Relaxed structures from a DFT study of the gas-phase protolysis Ru(EtCp)(dmpd) + HCOOH → Ru(EtCp)(HCOO) + Hdmpd; Hdmpd: 2,4-dimethyl-1,3-pentadiene, dmpd: 2,4-dimethylpentadienyl

They can include metastable forms and fragments. Learned potentials proposed many of the starting structures.

The reactants' complex (15 C, 22 H, 2 O and 1 Ru atoms, singlet), relaxed in ωB97X-D3(BJ):
40
pbc="F F F"
Ru 0.5 0.137 0.17
C 0.726 -1.467 1.594
H 1.301 -2.35 1.294
H -0.194 -1.715 2.126
C 1.507 -0.337 1.994
C 3.011 -0.441 2.114
H 3.287 -0.775 3.128
H 3.509 0.521 1.92
H 3.398 -1.185 1.403
C 0.905 0.955 2.135
H 1.59 1.785 2.338
C -0.41 1.321 1.703
C -1.349 0.335 1.252
H -2.224 0.747 0.736
H -1.591 -0.534 1.865
C -0.722 2.795 1.566
H -1.249 3.155 2.465
H -1.384 2.968 0.705
H 0.188 3.4 1.433
C -2.606 0.176 -2.297
H -2.379 -0.548 -3.095
H -3.588 0.62 -2.522
H -2.688 -0.382 -1.352
C -1.532 1.257 -2.212
H -1.828 2.031 -1.484
H -1.451 1.773 -3.184
C -0.164 0.743 -1.841
C 0.959 1.549 -1.48
H 0.949 2.635 -1.376
C 2.085 0.695 -1.272
H 3.085 1.014 -0.98
C 1.663 -0.648 -1.492
H 2.274 -1.546 -1.411
C 0.273 -0.626 -1.853
H -0.31 -1.49 -2.158
O 0.03 -3.828 -0.911
C -1.103 -3.712 -0.514
H -1.846 -4.537 -0.528
O -1.649 -2.609 -0.009
H -0.972 -1.882 0.03
